Relaxed crystal structures

AgTaO3 (Pm-3m), relaxed in r2SCAN:
{"group": "Pm-3m", "cell": {"a": 3.958}, "sites": [["Ag", "1a", 0, 0, 0], ["Ta", "1b", 0.5, 0.5, 0.5], ["O", "3c", 0, 0.5, 0.5]]}
